Relaxed structures from a DFT study of a free-standing (001) film of 6 cation layers cut from monoclinic (P21/c) HfO2; 2×1 cell, bare, doped with 1 Al for Hf and 1 interstitial H per 53 Å² cell

They can include metastable forms, forms that only their symmetry keeps from distorting, and reference structures, such as a clean host or a free molecule. Many lattices were held, and may come from another functional. Learned potentials proposed many of the starting structures, and made any amorphous part.

A film (1 Al, 1 H, 23 Hf and 48 O atoms), relaxed in r2SCAN+rVV10:
73
Lattice="10.1736 0 0 0 5.1829 0 0 0 29.9" pbc="T T F"
O 4.036 1.59 7.019
O 9.124 1.588 7.023
O 1.26 4.242 7.346
O 6.346 4.244 7.352
Hf 2.811 0.316 7.927
Hf 7.898 0.316 7.931
Hf 0.085 2.85 8.165
Hf 5.171 2.847 8.166
O 1.573 1.616 8.684
O 6.662 1.619 8.684
O 3.595 3.952 9.072
O 8.682 3.952 9.075
O 3.946 1.289 9.585
O 9.032 1.29 9.595
O 0.829 3.614 10.076
O 5.909 3.604 10.084
Hf 2.477 2.448 10.488
Hf 7.563 2.447 10.494
Hf 4.725 5.032 10.868
Hf 9.811 5.029 10.871
O 1.258 1.038 11.274
O 6.353 1.026 11.267
O 3.151 3.948 11.809
O 8.239 3.948 11.811
O 3.602 1.416 12.148
O 8.687 1.418 12.171
O 0.403 4.313 12.732
O 5.481 4.328 12.741
Hf 2.062 0.304 13.099
Hf 7.149 0.301 13.106
Hf 4.283 2.883 13.503
Hf 9.364 2.894 13.519
O 0.839 1.717 13.893
O 5.945 1.734 13.872
O 2.725 3.99 14.461
O 7.816 4.001 14.458
O 3.191 1.337 14.742
O 8.268 1.354 14.797
O 5.05 3.581 15.36
O 10.164 3.642 15.355
Hf 6.696 2.43 15.744
Hf 1.646 2.463 15.714
Hf 3.854 5.036 16.126
Hf 8.932 5.041 16.131
O 5.535 0.974 16.512
O 0.373 1.096 16.551
O 7.428 3.905 17.047
O 2.297 3.945 17.086
O 2.766 1.403 17.334
O 7.827 1.341 17.494
O 4.656 4.257 17.934
O 9.757 4.289 17.972
Hf 1.209 0.343 18.339
Hf 6.277 0.183 18.409
Hf 8.605 2.849 18.695
Hf 3.447 2.864 18.752
O 5.028 1.602 19.134
O 10.098 1.625 19.262
O 6.917 3.634 19.527
O 1.841 4.014 19.651
O 2.349 1.4 19.932
O 7.159 0.819 20.413
O 4.206 3.623 20.57
O 9.22 3.628 20.718
Hf 0.848 2.663 20.965
Al 7.621 4.379 21.031
Hf 5.632 2.204 21.095
Hf 2.929 5.07 21.325
O 4.408 0.988 22.035
O 1.067 0.943 22.057
O 6.724 3.448 22.164
O 1.885 3.674 22.273
H 0.731 0.584 22.881

A film (1 Al, 1 H, 23 Hf and 48 O atoms), relaxed in r2SCAN+rVV10:
73
Lattice="10.1736 0 0 0 5.1829 0 0 0 29.8" pbc="T T F"
O 4.042 1.561 6.98
O 9.127 1.563 6.976
O 1.265 4.216 7.308
O 6.352 4.215 7.302
Hf 2.816 0.288 7.887
Hf 7.902 0.288 7.883
Hf 0.089 2.82 8.122
Hf 5.177 2.823 8.122
O 1.58 1.591 8.641
O 6.665 1.588 8.641
O 3.601 3.925 9.031
O 8.687 3.925 9.027
O 9.038 1.262 9.542
O 3.951 1.263 9.55
O 0.829 3.578 10.039
O 5.922 3.588 10.031
Hf 2.482 2.42 10.45
Hf 7.57 2.422 10.443
Hf 4.731 5.003 10.827
Hf 9.818 5.006 10.824
O 1.272 1 11.223
O 6.35 1.012 11.231
O 3.158 3.922 11.766
O 8.244 3.922 11.765
O 3.606 1.392 12.126
O 8.694 1.39 12.104
O 0.401 4.301 12.696
O 5.496 4.286 12.687
Hf 2.068 0.274 13.061
Hf 7.155 0.277 13.054
Hf 4.284 2.868 13.473
Hf 9.377 2.856 13.459
O 0.863 1.707 13.828
O 5.932 1.69 13.849
O 2.735 3.974 14.413
O 7.818 3.963 14.416
O 8.284 1.31 14.698
O 3.187 1.327 14.752
O 5.083 3.616 15.31
O 10.143 3.554 15.315
Hf 1.615 2.403 15.699
Hf 6.739 2.437 15.669
Hf 3.852 5.015 16.086
Hf 8.948 5.01 16.081
O 0.454 0.948 16.467
O 5.465 1.071 16.506
O 2.348 3.879 17.001
O 7.39 3.919 17.04
O 7.858 1.377 17.289
O 2.747 1.315 17.448
O 9.748 4.231 17.888
O 4.677 4.263 17.927
Hf 6.301 0.317 18.293
Hf 1.196 0.157 18.364
Hf 3.524 2.823 18.649
Hf 8.539 2.838 18.706
O 10.121 1.576 19.088
O 5.017 1.6 19.217
O 1.836 3.608 19.481
O 6.934 3.988 19.606
O 7.442 1.374 19.887
O 2.078 0.792 20.368
O 9.299 3.597 20.524
O 4.139 3.602 20.673
Hf 5.94 2.635 20.92
Hf 0.551 2.177 21.05
Al 2.54 4.352 20.985
Hf 8.021 5.043 21.28
O 6.158 0.914 22.01
O 9.5 0.961 21.989
O 1.643 3.422 22.118
O 6.977 3.647 22.229
H 5.816 0.541 22.824

A film (1 Al, 1 H, 23 Hf and 48 O atoms), relaxed in r2SCAN+rVV10:
73
Lattice="10.1736 0 0 0 5.1829 0 0 0 29.2" pbc="T T F"
O 4.03 1.47 7
O 9.114 1.471 7.007
O 1.246 4.127 7.337
O 6.337 4.124 7.338
Hf 2.804 0.196 7.908
Hf 7.89 0.195 7.915
Hf 5.162 2.726 8.15
Hf 0.074 2.729 8.153
O 1.57 1.502 8.66
O 6.656 1.499 8.666
O 3.585 3.831 9.054
O 8.671 3.833 9.063
O 3.941 1.168 9.566
O 9.026 1.169 9.577
O 0.811 3.481 10.071
O 5.897 3.478 10.072
Hf 2.47 2.326 10.468
Hf 7.556 2.325 10.478
Hf 4.716 4.911 10.851
Hf 9.8 4.909 10.857
O 1.26 0.901 11.241
O 6.349 0.899 11.245
O 3.142 3.825 11.79
O 8.226 3.825 11.801
O 3.596 1.293 12.13
O 8.68 1.298 12.152
O 0.381 4.214 12.728
O 5.47 4.213 12.727
Hf 2.053 0.184 13.077
Hf 7.143 0.181 13.089
Hf 4.278 2.761 13.481
Hf 9.351 2.778 13.503
O 0.852 1.63 13.841
O 5.946 1.62 13.844
O 2.715 3.873 14.434
O 7.801 3.888 14.457
O 3.183 1.216 14.737
O 8.271 1.242 14.778
O 5.031 3.44 15.337
O 10.14 3.498 15.348
Hf 1.631 2.342 15.682
Hf 6.695 2.303 15.728
Hf 3.853 4.907 16.095
Hf 8.917 4.927 16.126
O 5.541 0.819 16.454
O 0.417 0.915 16.464
O 7.354 3.808 17.05
O 2.337 3.797 17.053
O 2.77 1.275 17.383
O 7.755 1.231 17.488
O 4.747 4.129 17.893
O 9.732 4.202 17.928
Al 6.28 0.017 18.01
Hf 1.145 0.245 18.322
Hf 3.468 2.813 18.655
Hf 8.438 2.829 18.734
O 5.223 1.425 19.036
O 10.146 1.671 19.12
O 7.054 4.275 19.524
O 2.019 3.998 19.575
H 5.009 0.922 19.857
O 2.343 1.35 20.087
O 7.557 1.688 20.347
O 4.365 3.66 20.436
O 9.455 3.749 20.491
Hf 0.766 2.501 20.987
Hf 5.972 2.677 21.089
Hf 3.122 4.98 21.203
Hf 8.258 5.141 21.184
O 4.751 1.107 21.65
O 9.852 1.096 21.852
O 1.929 3.738 22.15
O 7.005 3.962 22.2

A film (1 Al, 1 H, 23 Hf and 48 O atoms), relaxed in r2SCAN+rVV10:
73
Lattice="10.1736 0 0 0 5.1829 0 0 0 29.2" pbc="T T F"
O 9.138 1.549 7.001
O 4.049 1.552 7.01
O 1.284 4.2 7.321
O 6.358 4.206 7.326
Hf 2.824 0.276 7.916
Hf 7.909 0.279 7.908
Hf 0.104 2.812 8.14
Hf 5.185 2.815 8.148
O 1.583 1.572 8.674
O 6.669 1.577 8.67
O 8.704 3.916 9.038
O 3.612 3.917 9.059
O 3.957 1.255 9.583
O 9.044 1.255 9.571
O 0.85 3.582 10.047
O 5.934 3.585 10.057
Hf 2.49 2.412 10.48
Hf 7.576 2.413 10.47
Hf 9.83 4.995 10.842
Hf 4.743 4.997 10.857
O 1.272 1.008 11.266
O 6.355 1.013 11.269
O 3.172 3.914 11.795
O 8.266 3.91 11.765
O 8.701 1.37 12.145
O 3.614 1.382 12.161
O 0.433 4.268 12.699
O 5.504 4.287 12.722
Hf 2.083 0.258 13.092
Hf 7.155 0.284 13.098
Hf 9.398 2.843 13.465
Hf 4.297 2.86 13.507
O 0.866 1.666 13.882
O 5.95 1.703 13.899
O 7.867 3.95 14.376
O 2.735 3.959 14.454
O 3.209 1.313 14.786
O 8.28 1.326 14.775
O 0.005 3.568 15.317
O 5.066 3.609 15.342
Hf 1.646 2.408 15.716
Hf 6.752 2.487 15.734
Hf 3.889 5.029 16.147
Hf 8.976 4.997 16.064
O 0.444 0.971 16.512
O 5.504 1.086 16.558
O 7.272 4.19 16.826
O 2.356 3.874 17.065
O 2.744 1.322 17.453
O 7.876 1.616 17.522
O 9.677 4.177 17.904
O 4.705 4.26 17.994
Hf 1.133 0.196 18.347
Hf 6.406 0.254 18.293
Hf 3.467 2.825 18.703
Al 8.809 2.806 18.691
H 6.438 2.981 18.809
O 10.093 1.614 19.137
O 5.121 1.658 19.139
O 7.115 3.507 19.279
O 1.943 3.889 19.612
O 2.233 1.206 20.167
O 7.173 0.807 20.299
O 9.376 3.6 20.424
O 4.311 3.525 20.6
Hf 0.685 2.335 21.017
Hf 5.733 2.17 21.104
Hf 3.013 4.825 21.292
Hf 8.266 4.811 21.439
O 9.72 0.967 21.949
O 4.5 0.895 21.962
O 6.973 3.44 22.119
O 1.744 3.606 22.199

A film (1 Al, 1 H, 23 Hf and 48 O atoms), relaxed in r2SCAN+rVV10:
73
Lattice="10.1736 0 0 0 5.1829 0 0 0 29.2" pbc="T T F"
O 4.021 1.486 7.027
O 9.108 1.486 7.025
O 1.239 4.142 7.365
O 6.324 4.142 7.363
Hf 2.796 0.211 7.935
Hf 7.883 0.211 7.933
Hf 0.066 2.74 8.176
Hf 5.152 2.742 8.176
O 1.565 1.518 8.685
O 6.651 1.518 8.684
O 3.575 3.847 9.084
O 8.662 3.846 9.081
O 3.934 1.184 9.594
O 9.021 1.182 9.59
O 0.798 3.487 10.101
O 5.887 3.492 10.098
Hf 2.462 2.34 10.497
Hf 7.55 2.342 10.492
Hf 4.707 4.927 10.877
Hf 9.793 4.926 10.877
O 1.26 0.906 11.259
O 6.343 0.914 11.261
O 3.131 3.843 11.82
O 8.217 3.841 11.817
O 3.588 1.317 12.165
O 8.676 1.312 12.155
O 0.369 4.235 12.759
O 5.455 4.241 12.755
Hf 2.051 0.193 13.103
Hf 7.134 0.202 13.102
Hf 4.259 2.794 13.52
Hf 9.351 2.779 13.511
O 0.852 1.641 13.85
O 5.939 1.658 13.856
O 2.701 3.895 14.473
O 7.79 3.893 14.463
O 3.181 1.245 14.781
O 8.262 1.234 14.762
O 10.098 3.443 15.38
O 5.034 3.508 15.373
Hf 1.613 2.313 15.72
Hf 6.707 2.364 15.706
Hf 8.93 4.931 16.128
Hf 3.816 4.94 16.152
O 0.458 0.826 16.467
O 5.489 0.929 16.468
O 2.236 3.807 17.063
O 7.391 3.837 17.079
O 7.836 1.318 17.406
O 2.657 1.251 17.498
Al 1.197 0.013 18.026
O 4.619 4.236 17.953
O 9.786 4.202 17.954
Hf 6.208 0.28 18.342
H 0.622 2.351 18.429
Hf 8.45 2.869 18.711
Hf 3.35 2.847 18.78
O 0.193 1.684 18.99
O 5.06 1.715 19.131
O 1.983 4.327 19.495
O 7.034 4.046 19.611
O 7.425 1.394 20.102
O 2.428 1.689 20.371
O 4.321 3.738 20.532
O 9.394 3.665 20.478
Hf 5.818 2.512 21.037
Hf 0.759 2.558 21.117
Hf 8.197 5.017 21.247
Hf 3.087 5.116 21.202
O 9.745 1.105 21.805
O 4.725 1.088 21.85
O 6.99 3.759 22.175
O 1.814 3.924 22.163

A film (1 Al, 1 H, 23 Hf and 48 O atoms), relaxed in r2SCAN+rVV10:
73
Lattice="10.1736 0 0 0 5.1829 0 0 0 29.2" pbc="T T F"
O 4.092 1.512 7.022
O 9.179 1.512 7.018
O 1.315 4.167 7.347
O 6.4 4.168 7.349
Hf 2.866 0.238 7.928
Hf 7.953 0.239 7.926
Hf 0.14 2.771 8.162
Hf 5.226 2.772 8.165
O 1.63 1.541 8.682
O 6.718 1.543 8.679
O 3.651 3.877 9.072
O 8.738 3.876 9.07
O 4.001 1.215 9.591
O 9.09 1.213 9.585
O 0.881 3.532 10.076
O 5.965 3.529 10.082
Hf 2.531 2.371 10.49
Hf 7.62 2.371 10.487
Hf 4.78 4.955 10.868
Hf 9.866 4.954 10.865
O 1.318 0.954 11.267
O 6.409 0.951 11.262
O 3.207 3.873 11.804
O 8.294 3.872 11.805
O 3.654 1.344 12.168
O 8.745 1.34 12.154
O 0.457 4.239 12.731
O 5.535 4.257 12.739
Hf 2.117 0.225 13.1
Hf 7.204 0.229 13.098
Hf 4.333 2.823 13.512
Hf 9.425 2.81 13.504
O 0.9 1.638 13.883
O 6.003 1.672 13.863
O 7.869 3.917 14.448
O 2.786 3.933 14.45
O 3.244 1.283 14.797
O 8.332 1.265 14.768
O 0.027 3.52 15.356
O 5.117 3.538 15.36
Hf 1.671 2.348 15.742
Hf 6.777 2.383 15.71
Hf 3.89 4.968 16.133
Hf 9.012 4.963 16.123
O 5.586 0.932 16.482
O 0.465 0.945 16.55
O 2.381 3.817 17.02
O 7.517 3.835 17.061
O 7.93 1.309 17.421
O 2.713 1.275 17.509
O 4.737 4.199 17.935
O 9.887 4.243 17.974
Al 1.156 0.235 18.161
Hf 6.339 0.23 18.335
Hf 8.706 2.806 18.673
Hf 3.418 2.89 18.658
O 5.089 1.647 19.081
O 0.251 1.573 19.205
O 2.144 4.447 19.452
O 7.124 3.887 19.578
O 7.421 1.218 20.112
O 2.526 1.657 20.534
O 4.325 3.56 20.552
O 9.423 3.564 20.551
Hf 5.869 2.34 20.97
H 3.133 2.135 21.142
Hf 0.578 2.27 21.145
Hf 3.088 4.887 21.219
Hf 8.127 4.848 21.269
O 4.696 0.969 21.814
O 9.612 0.913 21.984
O 1.813 3.664 22.101
O 6.929 3.593 22.182

A film (1 Al, 1 H, 23 Hf and 48 O atoms), relaxed in r2SCAN+rVV10:
73
Lattice="10.1736 0 0 0 5.1829 0 0 0 29.2" pbc="T T F"
O 4.061 1.529 7.022
O 9.149 1.531 7.014
O 1.284 4.186 7.35
O 6.371 4.184 7.341
Hf 2.835 0.257 7.931
Hf 7.923 0.257 7.92
Hf 0.108 2.789 8.162
Hf 5.197 2.791 8.161
O 1.6 1.562 8.681
O 6.687 1.558 8.675
O 3.62 3.893 9.072
O 8.708 3.897 9.065
O 3.971 1.229 9.596
O 9.059 1.236 9.58
O 0.849 3.549 10.082
O 5.937 3.548 10.07
Hf 2.504 2.393 10.49
Hf 7.585 2.388 10.481
Hf 4.744 4.963 10.871
Hf 9.841 4.981 10.86
O 1.293 0.977 11.263
O 6.378 0.964 11.261
O 3.179 3.878 11.809
O 8.265 3.89 11.797
O 8.714 1.364 12.149
O 3.632 1.338 12.182
O 5.525 4.238 12.721
O 0.397 4.314 12.742
Hf 7.181 0.229 13.082
Hf 2.07 0.284 13.121
Hf 4.303 2.822 13.514
Hf 9.401 2.833 13.492
O 5.958 1.643 13.86
O 0.915 1.763 13.852
O 2.721 3.945 14.425
O 7.863 3.92 14.46
O 8.312 1.266 14.761
O 3.118 1.345 14.863
O 5.099 3.544 15.316
O 0.092 3.575 15.335
Al 1.695 2.586 15.373
Hf 6.703 2.336 15.705
Hf 3.795 4.918 16.132
Hf 8.961 4.903 16.078
O 5.517 0.904 16.481
O 0.527 1.122 16.458
H 0.068 1.886 16.841
O 2.386 3.491 16.909
O 7.454 3.799 17.036
O 7.898 1.266 17.396
O 2.894 0.94 17.638
O 4.722 4.081 17.894
O 9.786 4.179 17.885
Hf 6.285 0.152 18.307
Hf 1.231 0.134 18.437
Hf 3.475 2.676 18.635
Hf 8.533 2.777 18.732
O 0.025 1.601 19.111
O 5.128 1.544 19.151
O 2.016 3.827 19.585
O 7.08 3.927 19.613
O 7.453 1.271 20.135
O 2.276 1.173 20.216
O 4.369 3.544 20.485
O 9.476 3.628 20.495
Hf 5.851 2.332 21.042
Hf 0.759 2.349 21.056
Hf 3.158 4.844 21.282
Hf 8.208 4.897 21.277
O 4.695 0.925 21.869
O 9.731 0.982 21.874
O 1.901 3.602 22.186
O 6.991 3.607 22.174

A film (1 Al, 1 H, 23 Hf and 48 O atoms), relaxed in r2SCAN+rVV10:
73
Lattice="10.1736 0 0 0 5.1829 0 0 0 29.2" pbc="T T F"
O 4.036 1.446 7.012
O 9.125 1.462 7.036
O 1.258 4.117 7.328
O 6.361 4.1 7.342
Hf 2.801 0.184 7.919
Hf 7.899 0.181 7.929
Hf 0.082 2.734 8.167
Hf 5.178 2.707 8.153
O 1.573 1.496 8.679
O 6.653 1.465 8.691
O 3.598 3.818 9.054
O 8.698 3.85 9.073
O 3.941 1.153 9.581
O 9.035 1.195 9.623
O 5.89 3.434 10.07
O 0.853 3.519 10.057
Hf 2.48 2.329 10.471
Hf 7.531 2.269 10.527
Hf 4.727 4.888 10.844
Hf 9.807 4.907 10.87
O 6.367 0.811 11.263
O 1.243 0.944 11.262
O 3.176 3.828 11.811
O 8.212 3.812 11.778
O 3.606 1.3 12.151
O 8.571 1.223 12.269
O 5.585 4.131 12.695
O 0.413 4.198 12.691
Al 7.165 5.159 12.768
Hf 2.017 0.233 13.089
Hf 4.269 2.828 13.455
Hf 9.286 2.817 13.506
O 6.005 1.416 13.833
O 0.837 1.668 13.861
H 5.554 0.685 14.281
O 7.832 4.197 14.31
O 2.753 3.932 14.425
O 3.211 1.284 14.751
O 8.391 1.589 14.971
O 0.015 3.649 15.296
O 5.084 3.552 15.27
Hf 1.615 2.422 15.675
Hf 6.75 2.445 15.768
Hf 8.945 5.068 16.036
Hf 3.841 4.965 16.121
O 5.525 0.969 16.446
O 0.444 1.012 16.496
O 2.317 3.864 17.049
O 7.428 3.925 17.018
O 2.786 1.326 17.408
O 7.811 1.378 17.468
O 4.684 4.219 17.905
O 9.744 4.288 17.906
Hf 1.186 0.274 18.341
Hf 6.277 0.264 18.352
Hf 3.439 2.837 18.721
Hf 8.557 2.882 18.714
O 0.008 1.697 19.146
O 5.077 1.665 19.145
O 1.983 4.017 19.614
O 7.071 4.007 19.61
O 2.325 1.359 20.145
O 7.399 1.345 20.174
O 4.361 3.699 20.506
O 9.45 3.707 20.521
Hf 0.753 2.461 21.054
Hf 5.837 2.455 21.053
Hf 3.12 4.993 21.275
Hf 8.204 4.997 21.292
O 4.653 1.072 21.876
O 9.75 1.073 21.877
O 1.895 3.724 22.187
O 6.97 3.723 22.188

A film (1 Al, 1 H, 23 Hf and 48 O atoms), relaxed in r2SCAN+rVV10:
73
Lattice="10.1736 0 0 0 5.1829 0 0 0 29.2" pbc="T T F"
O 4.025 1.563 7.014
O 9.111 1.558 7.023
O 1.246 4.215 7.346
O 6.332 4.218 7.351
Hf 2.8 0.287 7.92
Hf 7.885 0.288 7.932
Hf 0.073 2.82 8.163
Hf 5.156 2.82 8.162
O 1.564 1.589 8.675
O 6.651 1.595 8.679
O 3.582 3.927 9.068
O 8.668 3.92 9.074
O 3.937 1.267 9.58
O 9.019 1.255 9.596
O 0.809 3.57 10.077
O 5.899 3.581 10.082
Hf 2.463 2.415 10.484
Hf 7.554 2.426 10.486
Hf 4.715 5.011 10.863
Hf 9.795 4.989 10.873
O 1.258 0.984 11.256
O 6.341 1.011 11.26
O 3.139 3.919 11.8
O 8.221 3.912 11.814
O 3.59 1.393 12.148
O 8.685 1.374 12.176
O 0.388 4.269 12.73
O 5.449 4.344 12.742
Hf 2.054 0.254 13.081
Hf 7.13 0.315 13.104
Hf 9.339 2.849 13.527
Hf 4.28 2.862 13.497
O 0.826 1.669 13.852
O 5.967 1.787 13.86
O 7.754 3.987 14.443
O 2.726 3.94 14.46
O 3.184 1.284 14.753
O 8.166 1.376 14.868
O 5.124 3.602 15.338
O 10.143 3.551 15.324
Al 6.708 2.62 15.417
Hf 1.581 2.348 15.7
H 6.132 0.303 15.779
Hf 3.789 4.929 16.095
Hf 8.873 4.945 16.143
O 5.699 0.957 16.351
O 0.42 0.903 16.478
O 7.423 3.543 16.925
O 2.322 3.796 17.035
O 2.785 1.264 17.385
O 7.974 0.978 17.633
O 9.778 4.103 17.903
O 4.645 4.24 17.896
Hf 1.184 0.156 18.327
Hf 6.305 0.144 18.419
Hf 8.54 2.692 18.652
Hf 3.467 2.776 18.697
O 0.027 1.563 19.142
O 5.128 1.625 19.077
O 1.99 3.91 19.6
O 7.085 3.856 19.594
O 2.351 1.254 20.115
O 7.371 1.198 20.211
O 4.376 3.615 20.484
O 9.444 3.554 20.491
Hf 0.763 2.34 21.029
Hf 5.844 2.36 21.047
Hf 3.115 4.89 21.261
Hf 8.235 4.859 21.283
O 4.644 0.978 21.846
O 9.78 0.933 21.86
O 1.899 3.607 22.167
O 6.979 3.611 22.186
